Relaxed structures from a DFT study of an O vacancy in amorphous Ga-Zn oxide (Ga:Zn = 1:2)

They can include metastable forms and reference structures, such as a clean host or a free molecule. Learned potentials proposed many of the starting structures, and made any amorphous part.

A periodic cell (Ga24O83Zn48, charge +2), relaxed in r2SCAN:
155
Lattice="12.5613 0 0 0 12.5613 0 0 0 12.5613" pbc="T T T"
Zn 0.379 4.032 0.067
Zn 10.812 8.924 0.132
O 4.686 2.738 0.154
Ga 7.061 11.016 0.268
O 5.457 11.907 0.317
O 2.247 12.159 0.416
Zn 6.433 3.62 0.518
O 6.526 9.294 0.618
O 7.557 1.771 0.71
O 3.043 9.629 0.804
O 11.425 10.839 0.777
O 0.62 7.667 0.908
Ga 8.904 6.328 0.995
O 10.459 7.267 1.102
O 9.118 4.488 1.317
Zn 3.234 2.694 1.404
Zn 4.784 9.087 1.44
O 8.366 11.641 1.366
Zn 0.757 11.598 1.592
Zn 3.946 11.794 1.554
Zn 10.774 3.627 1.719
O 12.35 4.907 1.764
Ga 10.072 11.378 1.946
Ga 11.982 6.729 1.97
O 4.61 7.321 2.035
Zn 1.724 8.796 1.991
O 6.352 4.446 2.209
Zn 6.139 6.355 2.184
Ga 8.042 0.881 2.272
O 10.009 0.64 2.472
O 3.707 0.961 2.57
O 7.994 6.708 2.553
O 0.483 0.713 2.666
Ga 8.073 4.291 2.859
O 4.38 10.545 3.042
O 2.193 3.041 3.081
O 1.151 10.5 3.103
O 6.601 0.023 3.16
O 7.968 2.471 3.399
Zn 0.493 4.117 3.419
Ga 2.076 1.191 3.482
Ga 11.435 1.182 3.505
O 10.403 10.444 3.473
O 11.386 3.023 3.562
Zn 5.203 1.233 3.722
O 12.076 7.278 3.69
Zn 3.899 7.153 3.776
O 2.168 8.02 3.768
Ga 5.95 11.035 3.935
O 7.116 9.632 4.129
Zn 2.797 9.944 4.139
Zn 12.159 10.964 4.249
O 9.049 4.871 4.325
Zn 3.117 4.152 4.378
O 4.485 5.421 4.413
Zn 8.636 6.775 4.411
O 1.412 5.126 4.732
Zn 8.921 10.219 4.687
Ga 1.001 6.917 4.864
O 11.487 0.236 5.085
Zn 10.277 3.636 5.129
Zn 11.266 8.386 5.13
O 2.365 0.665 5.201
Ga 7.519 2.629 5.207
O 4.562 8.424 5.199
O 5.889 1.786 5.347
O 6.879 6.826 5.295
Ga 6.36 8.577 5.434
O 9.358 8.379 5.458
Ga 5.695 5.524 5.75
O 5.449 11.27 5.695
O 12.24 9.909 5.833
O 9.117 2.224 5.976
Zn 9.623 0.345 6.149
O 3.351 3.43 6.232
O 6.814 4.116 6.197
O 2.641 10.201 6.171
O 8.567 11.375 6.186
O 12.11 6.967 6.253
Zn 3.763 11.875 6.291
O 2.192 7.195 6.423
Ga 2.533 1.839 6.639
Ga 3.465 8.509 6.653
Zn 12.337 0.576 6.817
Zn 5.158 2.68 6.84
O 11.14 4.129 6.811
Zn 2.807 5.305 6.869
Zn 6.864 11.263 7.041
Ga 0.955 10.265 7.06
Ga 10.899 5.917 7.183
Ga 8.738 8.238 7.238
O 6.978 8.846 7.197
O 9.112 6.402 7.297
O 4.715 5.763 7.361
O 3.815 0.811 7.509
O 0.982 1.986 7.577
Zn 7.895 4.948 7.634
O 10.644 0.904 7.778
O 0.76 11.862 7.914
Zn 0.24 3.736 8.001
Zn 0.716 7.105 7.952
Zn 10.04 2.773 8.065
O 1.472 5.195 8.258
O 4.228 8.564 8.283
O 1.052 9.016 8.433
O 5.417 3.101 8.654
Zn 5.97 7.755 8.655
O 8.509 3.613 8.806
O 11.564 6.43 8.831
O 6.269 11.819 8.766
O 9.359 8.859 8.864
Ga 5.064 4.875 8.976
Zn 1.478 0.611 9.149
Zn 4.689 0.834 9.258
O 6.693 5.848 9.282
Zn 10.47 0.016 9.385
O 11.527 3.311 9.424
Zn 2.863 8.89 9.619
Zn 7.08 2.763 9.701
Zn 12.42 9.621 9.822
Zn 10.254 7.461 9.939
Zn 5.588 10.415 9.942
Zn 7.619 0.161 10.048
Zn 2.088 5.556 10.084
O 2.952 1.307 10.237
O 10.744 10.878 10.179
O 3.808 4.752 10.287
Zn 11.292 5.008 10.267
O 6.433 8.689 10.269
Ga 9.076 10.003 10.319
O 3.714 10.463 10.433
O 9.317 1.151 10.524
O 6.12 1.284 10.51
O 2.08 7.449 10.585
Ga 7.885 5.405 10.733
O 0.103 0.634 10.765
Zn 11.376 2.057 10.836
O 9.633 5.846 10.795
O 7.722 11.069 11.039
Zn 3.549 3.033 11.09
O 11.706 8.254 11.056
O 0.926 10.386 11.243
O 0.401 5.445 11.309
O 7.463 3.762 11.425
Zn 12.013 11.585 11.627
Ga 0.626 7.305 11.662
O 9.058 8.819 11.726
Zn 1.744 1.084 11.844
Ga 7.241 8.272 11.84
Ga 2.614 10.61 11.874
Zn 8.977 2.492 12.077
O 7.471 6.496 12.297
Zn 5.803 1.145 12.408
O 1.911 2.902 12.497
O 10.972 2.928 12.48

A periodic cell (Ga24O83Zn48, charge +2), relaxed in HSE06:
155
Lattice="12.5613 0 0 0 12.5613 0 0 0 12.5613" pbc="T T T"
O 10.698 2.416 0.034
Zn 10.791 8.939 0.095
O 4.738 2.73 0.219
Zn 0.894 4.365 0.226
Ga 7.036 10.924 0.241
O 5.45 11.843 0.345
O 2.23 12.147 0.45
Zn 6.481 3.633 0.549
O 6.501 9.191 0.506
O 3.018 9.585 0.739
O 7.482 1.702 0.762
O 11.38 10.845 0.781
Ga 8.958 6.336 0.909
O 0.714 7.584 0.906
O 10.533 7.268 1.029
O 9.225 4.539 1.335
Zn 4.752 8.992 1.323
O 8.332 11.569 1.349
Zn 3.321 2.657 1.484
Zn 10.848 3.566 1.54
Zn 0.714 11.593 1.605
Zn 3.938 11.773 1.564
O 12.389 4.89 1.733
Ga 12 6.732 1.951
Zn 1.729 8.784 1.995
Ga 10.02 11.329 1.971
O 4.664 7.276 2.065
O 6.478 4.523 2.22
Zn 6.287 6.448 2.207
Ga 8.015 0.84 2.303
O 8.115 6.906 2.441
O 9.938 0.562 2.552
O 3.68 0.922 2.638
O 0.438 0.679 2.722
Ga 8.184 4.247 2.839
O 4.356 10.488 3.001
O 2.187 3.031 3.11
O 1.134 10.478 3.094
O 6.583 12.559 3.171
O 7.992 2.462 3.419
Zn 0.441 4.082 3.441
Ga 2.034 1.191 3.503
Ga 11.371 1.178 3.523
O 11.354 3.012 3.534
O 10.387 10.427 3.506
O 12.093 7.279 3.666
Zn 5.197 1.167 3.796
Zn 3.936 7.151 3.792
O 2.184 8.002 3.769
Ga 5.901 11.001 3.892
Zn 2.789 9.922 4.123
O 7.118 9.684 4.187
O 9.115 4.919 4.283
Zn 8.663 6.813 4.312
Zn 12.138 10.988 4.254
Zn 3.037 4.133 4.471
O 4.356 5.445 4.593
O 1.343 5.119 4.726
Zn 8.919 10.271 4.764
Ga 1.011 6.914 4.859
O 6.819 6.801 5.036
O 11.442 0.266 5.123
Zn 10.283 3.665 5.145
Zn 11.26 8.394 5.091
O 2.303 0.725 5.241
Ga 7.515 2.687 5.211
O 4.575 8.486 5.204
O 5.885 1.87 5.354
Ga 6.385 8.527 5.397
O 9.357 8.402 5.462
O 5.352 11.439 5.596
Ga 5.735 5.521 5.744
O 12.22 9.921 5.823
O 9.096 2.302 6.022
Zn 9.597 0.433 6.215
O 6.911 4.196 6.165
O 12.127 6.991 6.234
O 2.607 10.231 6.156
O 8.509 11.471 6.231
Zn 3.654 11.94 6.245
O 3.333 3.458 6.334
O 2.229 7.232 6.43
Ga 3.476 8.577 6.644
Ga 2.475 1.883 6.688
O 11.175 4.154 6.847
Zn 12.282 0.608 6.861
Zn 5.095 2.526 6.928
Zn 2.938 5.393 6.93
Zn 6.748 11.414 6.93
Ga 0.923 10.296 7.041
Ga 10.921 5.948 7.179
Ga 8.756 8.214 7.238
O 6.969 8.677 7.161
O 9.14 6.395 7.27
O 4.858 5.851 7.438
O 3.807 0.869 7.499
O 0.939 2.018 7.623
Zn 7.924 4.922 7.656
O 10.627 0.991 7.849
Zn 0.728 7.14 7.925
O 0.76 11.892 7.894
Zn 0.305 3.815 8.01
Zn 10.106 2.878 8.168
O 1.54 5.271 8.274
O 4.233 8.684 8.286
O 1.001 9.064 8.428
O 5.694 3.125 8.585
Zn 5.94 7.601 8.57
O 6.01 11.685 8.679
O 11.583 6.48 8.82
O 9.399 8.87 8.837
O 8.642 3.799 8.999
Ga 5.223 4.819 9
Zn 1.349 0.648 9.196
Zn 4.503 0.57 9.323
O 6.805 5.803 9.301
Zn 10.219 0.146 9.456
O 11.654 3.373 9.508
Zn 2.76 8.983 9.55
Zn 7.214 2.603 9.736
Zn 5.376 10.136 9.697
Zn 12.36 9.712 9.806
Zn 10.241 7.468 9.987
Zn 7.245 12.518 9.991
Zn 2.247 5.63 10.068
O 3.887 4.665 10.229
O 6.37 8.573 10.19
O 10.681 10.983 10.171
O 8.801 1.145 10.266
O 2.882 1.305 10.251
Zn 11.44 5.11 10.277
Ga 9.073 10.002 10.287
O 3.596 10.567 10.37
O 5.896 1.239 10.506
Ga 8.075 5.204 10.64
O 2.159 7.509 10.587
O 0.105 0.695 10.835
O 9.767 5.822 10.889
Zn 11.645 2.294 11.021
O 11.749 8.29 11.04
O 7.707 10.989 11.025
Zn 3.697 2.96 11.096
O 0.866 10.446 11.248
O 0.551 5.508 11.321
O 7.489 3.663 11.447
Ga 0.691 7.389 11.64
O 9.066 8.75 11.628
Zn 11.944 11.643 11.634
Ga 7.233 8.164 11.73
Zn 1.775 1.093 11.89
Ga 2.564 10.626 11.867
Zn 8.86 2.201 12.02
O 7.552 6.415 12.197
Zn 5.789 1.089 12.428
O 2.019 2.91 12.557

A periodic cell (Ga24O83Zn48), relaxed in r2SCAN:
155
Lattice="12.5613 0 0 0 12.5613 0 0 0 12.5613" pbc="T T T"
Zn 10.786 8.983 0.009
O 4.729 2.706 0.092
Zn 0.402 3.972 0.052
Ga 6.907 10.972 0.32
O 5.402 12.002 0.342
Zn 6.435 3.646 0.479
O 2.29 11.992 0.457
O 7.566 1.813 0.631
O 6.467 9.2 0.58
O 3.099 9.24 0.716
O 11.418 10.878 0.761
O 0.611 7.75 0.929
Ga 8.859 6.405 0.983
O 10.415 7.358 1.08
O 9.076 4.549 1.257
O 8.294 11.604 1.337
Zn 3.308 2.646 1.385
Zn 4.801 8.709 1.541
Zn 0.714 11.543 1.593
Zn 3.949 11.844 1.574
Zn 10.753 3.73 1.692
O 12.336 4.984 1.736
Ga 11.957 6.808 1.941
Ga 10.02 11.398 1.898
O 6.318 4.659 2.076
Zn 1.79 8.808 2.096
Ga 7.953 0.92 2.222
Zn 6.02 6.584 2.229
O 9.911 0.662 2.42
O 0.386 0.734 2.511
O 7.942 6.811 2.528
O 3.592 0.927 2.673
O 4.512 10.347 2.716
Ga 8.005 4.376 2.803
O 2.193 3.121 2.962
O 6.559 0.062 3.126
O 1.321 10.572 3.176
O 7.855 2.559 3.306
Ga 11.367 1.192 3.421
Ga 1.913 1.291 3.418
Zn 0.469 4.146 3.363
O 10.432 10.475 3.425
O 11.365 3.037 3.496
Zn 4.101 7.296 3.559
O 12.111 7.336 3.67
O 2.275 7.847 3.695
Ga 5.928 11.005 3.737
Zn 4.994 0.911 4.049
O 9.11 4.933 4.193
O 7.1 9.711 4.21
Zn 3.069 10.426 4.234
Zn 12.203 10.989 4.237
Zn 3.099 4.206 4.317
O 4.444 5.524 4.383
Zn 8.665 6.809 4.361
Zn 8.957 10.269 4.654
O 1.358 5.062 4.752
Ga 1.061 6.881 4.794
O 4.619 11.653 4.938
O 11.45 0.227 4.986
Ga 7.497 2.583 5.135
Zn 10.267 3.67 5.081
Zn 11.324 8.402 5.148
O 1.72 0.976 5.183
O 4.607 8.526 5.158
O 6.899 6.82 5.282
O 9.39 8.403 5.403
Ga 6.4 8.564 5.449
O 5.955 1.683 5.45
Ga 5.694 5.502 5.694
O 9.133 2.243 5.837
O 12.307 9.93 5.821
O 8.452 11.538 5.979
Zn 9.679 0.385 6.102
O 3.399 3.422 6.145
O 6.838 4.115 6.094
O 12.13 6.952 6.225
O 2.733 10.209 6.296
O 2.196 7.145 6.373
Zn 12.499 0.643 6.641
Ga 2.52 1.849 6.579
Ga 3.446 8.463 6.575
O 11.192 4.089 6.772
Zn 2.836 5.27 6.837
Zn 4.271 11.601 6.836
Zn 5.146 2.595 6.875
Ga 1.013 10.296 7.077
Ga 10.952 5.871 7.156
O 9.148 6.311 7.171
Ga 8.799 8.143 7.18
O 7.063 8.849 7.183
O 4.747 5.718 7.322
O 3.841 0.88 7.415
Zn 7.318 11.203 7.459
Zn 7.928 4.862 7.564
O 10.787 0.958 7.657
O 1.074 2.022 7.687
Zn 0.74 7.101 7.917
O 0.773 11.905 7.88
Zn 0.294 3.745 8.039
Zn 10.163 2.763 8.072
O 4.201 8.41 8.214
O 1.532 5.206 8.256
O 5.589 11.476 8.292
O 1.076 9.005 8.427
Zn 5.969 7.728 8.585
O 5.456 3.097 8.663
O 8.553 3.512 8.711
O 9.486 8.756 8.75
O 11.61 6.372 8.806
O 8.631 11.548 8.886
Ga 5.102 4.866 8.953
Zn 10.444 12.414 9.11
Zn 1.463 0.654 9.161
Zn 4.696 0.72 9.215
O 6.746 5.82 9.214
O 11.594 3.301 9.46
Zn 7.129 2.702 9.64
Zn 2.911 8.869 9.575
Zn 12.453 9.59 9.832
Zn 10.299 7.441 9.918
Ga 9.062 10.114 10.022
Zn 5.619 10.437 10.012
Zn 2.127 5.576 10.085
O 3.053 1.248 10.244
O 6.438 8.649 10.166
O 10.886 10.843 10.155
O 6.28 1.099 10.328
O 3.848 4.75 10.275
Zn 11.363 4.997 10.306
Zn 7.97 0.152 10.383
O 3.727 10.401 10.47
O 2.135 7.453 10.602
O 9.574 1.189 10.705
Ga 7.901 5.431 10.701
O 9.663 5.812 10.732
O 0.255 0.638 10.829
Zn 11.423 1.968 10.843
Zn 3.542 3.021 11.046
O 11.742 8.184 11.044
O 7.357 10.999 11.077
O 0.477 5.45 11.341
O 0.946 10.282 11.321
O 7.465 3.772 11.356
O 9.081 8.973 11.517
Zn 12.066 11.583 11.574
Ga 0.693 7.329 11.701
Ga 7.302 8.372 11.725
Zn 1.891 0.969 11.888
Ga 2.653 10.405 11.944
Zn 9.051 2.6 12.079
Zn 5.862 1.146 12.243
O 7.527 6.583 12.206
O 1.966 2.843 12.472
O 11.08 3.032 12.463

A periodic cell (Ga24O83Zn48), relaxed in HSE06:
155
Lattice="12.5613 0 0 0 12.5613 0 0 0 12.5613" pbc="T T T"
Zn 10.784 8.975 0.002
O 4.736 2.712 0.097
Zn 0.413 3.981 0.057
Ga 6.903 10.978 0.335
O 5.408 12.015 0.368
Zn 6.44 3.645 0.476
O 2.285 11.995 0.45
O 7.573 1.81 0.633
O 6.475 9.207 0.587
O 3.086 9.251 0.719
O 11.412 10.892 0.758
O 0.609 7.74 0.926
Ga 8.856 6.419 1.003
O 10.419 7.357 1.081
O 9.084 4.57 1.272
O 8.299 11.609 1.34
Zn 3.311 2.648 1.389
Zn 4.791 8.724 1.526
Zn 0.717 11.554 1.599
Zn 3.942 11.851 1.576
Zn 10.76 3.744 1.684
O 12.341 4.989 1.735
Ga 11.958 6.81 1.942
Ga 10.022 11.407 1.899
O 6.342 4.666 2.067
Zn 1.786 8.8 2.098
Ga 7.951 0.912 2.222
Zn 6.03 6.586 2.219
O 9.911 0.666 2.423
O 0.389 0.74 2.519
O 7.944 6.853 2.527
O 3.589 0.935 2.675
O 4.501 10.354 2.723
Ga 8.009 4.355 2.8
O 2.196 3.122 2.965
O 6.568 0.046 3.133
O 1.314 10.574 3.174
O 7.84 2.55 3.304
Ga 11.368 1.196 3.417
Ga 1.915 1.299 3.419
Zn 0.473 4.141 3.354
O 10.422 10.489 3.426
O 11.367 3.037 3.49
Zn 4.092 7.288 3.576
O 12.109 7.329 3.669
O 2.267 7.84 3.695
Ga 5.917 10.995 3.74
Zn 5.006 0.896 4.046
O 9.094 4.925 4.19
O 7.087 9.713 4.23
Zn 3.061 10.431 4.239
Zn 12.194 10.99 4.242
Zn 3.09 4.211 4.329
O 4.453 5.509 4.38
Zn 8.648 6.802 4.357
O 1.352 5.064 4.742
Zn 8.949 10.262 4.659
Ga 1.059 6.875 4.789
O 4.62 11.65 4.942
O 11.458 0.237 4.98
Ga 7.49 2.587 5.134
Zn 10.262 3.665 5.072
O 1.733 0.983 5.178
Zn 11.326 8.398 5.151
O 4.607 8.516 5.174
O 6.893 6.816 5.292
O 5.946 1.703 5.442
O 9.392 8.396 5.405
Ga 6.395 8.555 5.456
Ga 5.692 5.498 5.694
O 9.128 2.237 5.812
O 12.313 9.927 5.82
O 8.462 11.533 5.992
Zn 9.683 0.389 6.088
O 6.837 4.117 6.091
O 3.384 3.424 6.152
O 12.128 6.945 6.217
O 2.734 10.201 6.298
O 2.195 7.141 6.365
Ga 2.516 1.849 6.579
Ga 3.44 8.459 6.579
Zn 12.495 0.639 6.65
O 11.191 4.093 6.763
Zn 4.268 11.613 6.838
Zn 5.134 2.612 6.867
Zn 2.841 5.276 6.853
Ga 10.953 5.869 7.15
Ga 1.017 10.293 7.074
O 9.153 6.305 7.169
Ga 8.799 8.13 7.171
O 7.066 8.828 7.184
O 4.753 5.699 7.325
O 3.84 0.891 7.413
Zn 7.322 11.207 7.467
Zn 7.933 4.854 7.566
O 10.781 0.949 7.653
O 1.073 2.024 7.682
Zn 0.738 7.101 7.901
O 0.796 11.905 7.865
Zn 0.296 3.748 8.035
Zn 10.176 2.763 8.065
O 4.191 8.383 8.214
O 1.534 5.209 8.263
O 5.588 11.476 8.292
O 1.078 9.003 8.419
Zn 5.969 7.734 8.595
O 5.459 3.095 8.661
O 8.55 3.483 8.683
O 9.494 8.743 8.735
O 11.617 6.366 8.792
O 8.621 11.531 8.907
Ga 5.108 4.859 8.959
Zn 10.413 12.428 9.119
Zn 1.457 0.661 9.158
Zn 4.7 0.742 9.212
O 6.743 5.811 9.229
O 11.598 3.302 9.456
Zn 7.129 2.713 9.643
Zn 2.921 8.86 9.582
Zn 12.469 9.583 9.835
Zn 10.312 7.432 9.901
Ga 9.096 10.098 10.002
Zn 5.615 10.441 10.023
Zn 2.137 5.587 10.087
O 10.897 10.838 10.131
O 3.053 1.256 10.242
O 6.427 8.647 10.177
O 6.289 1.105 10.331
O 3.85 4.746 10.272
Zn 11.367 4.999 10.297
Zn 7.96 0.13 10.405
O 3.721 10.392 10.483
O 2.133 7.455 10.616
O 9.579 1.169 10.702
Ga 7.899 5.444 10.713
O 9.657 5.806 10.692
O 0.249 0.642 10.826
Zn 11.423 1.977 10.844
O 11.745 8.177 11.041
Zn 3.543 3.024 11.061
O 7.331 10.996 11.098
O 0.478 5.448 11.341
O 0.941 10.289 11.322
O 7.481 3.779 11.357
O 9.081 8.993 11.508
Zn 12.055 11.58 11.56
Ga 0.69 7.32 11.703
Ga 7.307 8.394 11.726
Zn 1.886 0.971 11.875
Ga 2.641 10.406 11.946
Zn 9.053 2.583 12.073
Zn 5.862 1.148 12.243
O 7.553 6.606 12.203
O 1.971 2.84 12.48
O 11.08 3.031 12.464

A periodic cell (Ga24O83Zn48), relaxed in r2SCAN:
155
Lattice="12.5613 0 0 0 12.5613 0 0 0 12.5613" pbc="T T T"
O 4.738 2.693 0.103
Zn 0.416 3.994 0.074
Ga 7.041 11.14 0.139
O 6.52 9.353 0.434
O 5.372 11.981 0.383
O 2.242 12.087 0.439
Zn 6.458 3.572 0.507
O 2.977 9.38 0.63
O 7.57 1.781 0.69
O 11.362 10.888 0.729
Ga 8.902 6.404 0.943
O 0.647 7.732 0.933
O 10.451 7.371 1.01
O 9.11 4.549 1.246
Zn 4.779 9.023 1.209
Zn 3.314 2.659 1.407
O 8.223 11.514 1.585
Zn 0.679 11.59 1.565
Zn 3.905 11.887 1.583
Zn 10.788 3.715 1.677
O 12.336 4.996 1.732
Ga 11.961 6.824 1.931
Ga 10.006 11.378 1.931
O 4.616 7.307 2.013
Zn 1.804 8.842 2.075
O 6.407 4.505 2.157
Zn 6.177 6.41 2.177
Ga 7.941 0.842 2.268
O 9.944 0.658 2.396
O 0.385 0.776 2.502
O 8.006 6.891 2.462
O 3.573 0.971 2.674
O 4.442 10.347 2.704
Ga 8.103 4.238 2.808
O 2.181 3.151 2.986
O 1.271 10.63 3.139
O 6.503 0.096 3.192
Ga 11.371 1.204 3.415
Ga 1.9 1.316 3.43
O 7.967 2.465 3.382
Zn 0.472 4.194 3.378
O 11.379 3.052 3.495
O 10.447 10.473 3.467
O 12.09 7.329 3.664
Ga 5.864 11.009 3.695
Zn 3.94 7.278 3.773
O 2.202 8.113 3.846
Zn 4.946 0.921 4.083
O 9.148 4.919 4.17
O 7.067 9.766 4.248
Zn 3.004 10.308 4.22
Zn 12.215 11.029 4.24
Zn 3.096 4.2 4.35
Zn 8.686 6.792 4.287
O 4.446 5.505 4.448
Zn 8.931 10.282 4.646
O 1.393 5.165 4.708
Ga 1.044 6.965 4.844
O 4.538 11.655 4.895
O 11.449 0.262 5.002
Zn 10.273 3.642 5.075
Zn 11.314 8.451 5.094
O 1.719 1.007 5.195
Ga 7.493 2.556 5.182
O 6.913 6.812 5.191
O 9.386 8.378 5.341
O 4.627 8.507 5.254
Ga 6.426 8.551 5.441
O 5.933 1.691 5.484
Ga 5.737 5.505 5.708
O 12.308 9.947 5.814
O 9.129 2.255 5.922
Zn 9.692 0.38 6.098
O 6.871 4.117 6.109
O 8.537 11.466 6.102
O 3.391 3.445 6.195
O 12.148 7.007 6.231
O 2.736 10.202 6.333
O 2.256 7.159 6.442
Ga 2.493 1.872 6.604
Zn 12.467 0.627 6.698
O 11.241 4.071 6.735
Ga 3.487 8.501 6.683
Zn 4.198 11.662 6.769
Zn 5.126 2.574 6.927
Zn 2.906 5.298 6.873
Ga 10.992 5.85 7.107
O 9.179 6.251 7.13
Ga 8.833 8.075 7.103
Ga 1.009 10.295 7.072
O 7.099 8.755 7.185
O 3.826 0.915 7.444
O 4.83 5.768 7.373
Zn 7.303 11.211 7.495
Zn 7.966 4.806 7.582
O 10.744 0.922 7.693
O 1.047 2.014 7.711
Zn 0.762 7.064 7.935
O 0.815 11.901 7.879
Zn 10.167 2.766 8.018
Zn 0.309 3.749 8.069
O 5.537 11.473 8.194
O 1.574 5.184 8.268
O 4.281 8.519 8.335
O 1.063 8.981 8.411
Zn 6.051 7.644 8.589
O 9.664 8.664 8.619
O 5.542 3.08 8.693
O 8.593 3.514 8.781
O 11.651 6.269 8.78
Ga 5.16 4.836 8.981
O 8.427 11.445 9.114
Zn 1.458 0.645 9.181
Zn 4.703 0.711 9.247
Zn 10.177 12.541 9.201
O 6.784 5.826 9.255
O 11.575 3.265 9.442
Zn 2.778 8.855 9.588
Zn 5.284 10.166 9.601
Zn 7.224 2.568 9.677
Zn 12.456 9.628 9.793
Ga 9.271 9.992 9.842
Zn 10.389 7.349 9.862
O 10.928 10.884 10.016
Zn 2.139 5.537 10.11
O 6.578 8.813 10.06
O 6.318 1.004 10.331
O 3.049 1.263 10.254
O 3.878 4.743 10.274
Zn 11.357 4.923 10.338
O 3.556 10.47 10.36
O 2.119 7.416 10.607
O 9.486 1.113 10.743
Ga 7.936 5.387 10.72
O 0.23 0.67 10.831
Zn 11.358 1.95 10.83
O 9.694 5.802 10.764
Zn 7.86 12.368 10.817
O 11.746 8.195 11.009
Zn 3.576 3.02 11.059
O 0.466 5.442 11.337
O 0.854 10.341 11.307
O 7.483 3.74 11.383
O 9.08 9.091 11.444
Zn 11.979 11.632 11.542
Ga 0.677 7.319 11.705
Ga 7.334 8.421 11.671
Zn 1.839 1.059 11.889
Ga 2.556 10.55 11.883
Zn 9.038 2.541 12.125
Zn 5.832 1.106 12.246
O 7.561 6.63 12.163
O 11.075 3.029 12.444
O 1.989 2.904 12.487
Zn 10.784 9.017 12.53

A periodic cell (Ga24O83Zn48), relaxed in HSE06:
155
Lattice="12.5613 0 0 0 12.5613 0 0 0 12.5613" pbc="T T T"
O 4.744 2.689 0.104
Zn 0.425 4 0.076
Ga 7.044 11.139 0.148
O 6.523 9.354 0.439
O 5.379 11.981 0.393
O 2.239 12.086 0.431
Zn 6.464 3.559 0.502
O 2.978 9.396 0.644
O 7.577 1.778 0.69
O 11.357 10.897 0.732
O 0.645 7.723 0.932
Ga 8.898 6.417 0.964
O 10.45 7.373 1.023
Zn 4.78 9.019 1.217
O 9.117 4.57 1.263
Zn 3.32 2.658 1.409
O 8.235 11.523 1.583
Zn 0.689 11.596 1.573
Zn 3.905 11.883 1.58
Zn 10.792 3.73 1.673
O 12.34 5.003 1.732
Ga 11.963 6.826 1.935
Ga 10.012 11.387 1.937
O 4.615 7.303 2.013
O 6.419 4.507 2.142
Zn 1.806 8.83 2.076
Zn 6.174 6.401 2.161
Ga 7.942 0.837 2.266
O 9.947 0.661 2.406
O 0.39 0.778 2.512
O 7.994 6.914 2.464
O 3.571 0.972 2.671
O 4.445 10.35 2.711
Ga 8.102 4.231 2.805
O 2.188 3.149 2.988
O 1.27 10.628 3.141
O 6.515 0.081 3.196
Ga 11.376 1.208 3.414
Ga 1.906 1.32 3.428
O 7.952 2.465 3.375
Zn 0.479 4.187 3.367
O 11.382 3.052 3.492
O 10.442 10.484 3.471
O 12.094 7.33 3.664
Ga 5.865 11.001 3.701
Zn 3.941 7.27 3.773
O 2.201 8.099 3.844
Zn 4.958 0.905 4.075
O 9.133 4.915 4.168
Zn 3.004 10.316 4.22
Zn 12.211 11.025 4.248
Zn 8.665 6.787 4.287
O 7.058 9.762 4.268
Zn 3.087 4.205 4.359
O 4.45 5.497 4.448
O 1.387 5.165 4.699
Zn 8.926 10.276 4.656
Ga 1.044 6.959 4.837
O 4.545 11.651 4.898
O 11.458 0.271 4.997
Zn 10.268 3.64 5.068
Zn 11.315 8.445 5.102
O 1.737 1.012 5.187
Ga 7.487 2.561 5.174
O 6.906 6.81 5.205
O 4.627 8.496 5.261
O 9.387 8.373 5.35
O 5.923 1.713 5.469
Ga 6.42 8.545 5.452
Ga 5.732 5.503 5.711
O 12.314 9.942 5.818
O 9.123 2.253 5.896
Zn 9.697 0.388 6.086
O 6.868 4.12 6.102
O 8.534 11.48 6.097
O 3.376 3.448 6.2
O 12.145 6.995 6.222
O 2.736 10.196 6.334
O 2.253 7.158 6.435
Ga 2.491 1.871 6.601
Zn 12.463 0.625 6.705
O 11.236 4.076 6.731
Ga 3.481 8.496 6.678
Zn 4.198 11.669 6.77
Zn 5.114 2.588 6.914
Zn 2.906 5.303 6.888
Ga 10.99 5.849 7.107
O 9.182 6.249 7.134
Ga 8.829 8.066 7.104
Ga 1.013 10.293 7.071
O 7.099 8.736 7.19
O 3.826 0.924 7.438
O 4.829 5.75 7.376
Zn 7.311 11.227 7.501
Zn 7.971 4.798 7.574
O 10.738 0.918 7.691
O 1.047 2.017 7.702
Zn 0.757 7.067 7.919
O 0.83 11.902 7.867
Zn 10.179 2.765 8.02
Zn 0.31 3.753 8.061
O 5.537 11.469 8.19
O 1.572 5.191 8.276
O 4.27 8.503 8.328
O 1.064 8.983 8.41
Zn 6.046 7.651 8.604
O 9.654 8.661 8.617
O 5.539 3.083 8.685
O 8.588 3.491 8.754
O 11.652 6.275 8.77
Ga 5.161 4.833 8.988
O 8.435 11.437 9.116
Zn 1.449 0.654 9.177
Zn 4.7 0.736 9.242
Zn 10.175 12.533 9.197
O 6.772 5.824 9.274
O 11.583 3.272 9.44
Zn 2.783 8.845 9.588
Zn 5.278 10.178 9.609
Zn 7.214 2.582 9.675
Zn 12.465 9.617 9.804
Ga 9.281 9.989 9.839
Zn 10.391 7.35 9.854
O 10.933 10.876 10.006
Zn 2.146 5.55 10.112
O 6.555 8.811 10.078
O 3.045 1.274 10.249
O 6.318 1.01 10.327
O 3.877 4.74 10.272
Zn 11.361 4.933 10.327
O 3.55 10.454 10.373
O 2.117 7.42 10.623
O 9.51 1.107 10.741
Ga 7.931 5.397 10.731
O 9.685 5.798 10.727
O 0.226 0.67 10.829
Zn 11.368 1.963 10.834
Zn 7.862 12.37 10.809
O 11.745 8.186 11.014
Zn 3.573 3.026 11.075
O 0.465 5.442 11.338
O 0.85 10.339 11.315
O 7.497 3.745 11.382
O 9.077 9.096 11.437
Zn 11.973 11.627 11.533
Ga 0.673 7.311 11.709
Ga 7.334 8.432 11.674
Zn 1.839 1.057 11.877
Ga 2.548 10.544 11.888
Zn 9.042 2.521 12.116
Zn 5.831 1.098 12.24
O 7.58 6.644 12.166
O 1.992 2.898 12.494
O 11.08 3.029 12.451
Zn 10.777 9.013 12.53
